Relaxed surfaces of CuSeNa (P4/nmm)

Miller indices refer to the conventional cell with roughly a = 4.1 Å, c = 6.8 Å. A slab's termination, or an adsorbate's site, needn't be the most stable one. Unless it was free, the lattice is the bulk crystal's, which may come from another functional.

A (001) slab (4 Cu, 4 Na and 4 Se atoms), relaxed in r2SCAN:
12
Lattice="4.0521 0 0 0 4.0521 0 0 0 26.2629" pbc="T T F"
Na 3.039 3.039 7.469
Se 1.013 1.013 8.173
Cu 3.039 1.013 9.715
Cu 1.013 3.039 9.715
Se 3.039 3.039 11.237
Na 1.013 1.013 12.029
Na 3.039 3.039 14.234
Se 1.013 1.013 15.026
Cu 3.039 1.013 16.548
Cu 1.013 3.039 16.548
Se 3.039 3.039 18.09
Na 1.013 1.013 18.794

A (001) slab with CO added as an adsorbate (1 C, 8 Cu, 8 Na, 1 O and 8 Se atoms), relaxed in r2SCAN with the first 16 atoms held:
26
Lattice="4.0521 4.0521 0 -4.0521 4.0521 0 0 0 26.2629" pbc="T T F"
Na -1.013 3.039 6.219
Na 3.039 3.039 6.219
Se 1.013 1.013 6.923
Se 1.013 5.065 6.923
Cu -1.013 1.013 8.465
Cu -3.039 3.039 8.465
Cu 1.013 3.039 8.465
Cu -1.013 5.065 8.465
Se -1.013 3.039 9.987
Se 3.039 3.039 9.987
Na 1.013 1.013 10.779
Na 1.013 5.065 10.779
Na -1.013 3.039 12.984
Na 3.039 3.039 12.984
Se 1.013 1.013 13.776
Se 1.013 5.065 13.776
Cu -3.028 3.034 15.301
Cu 1.024 3.044 15.301
Cu -1.008 5.065 15.285
Cu 3.029 5.065 15.308
Se -1.006 3.042 16.828
Se -1.006 7.088 16.827
Na -3.015 5.065 17.558
Na 0.988 5.065 17.592
C 2.671 5.063 19.581
O -0.379 1.01 20.114
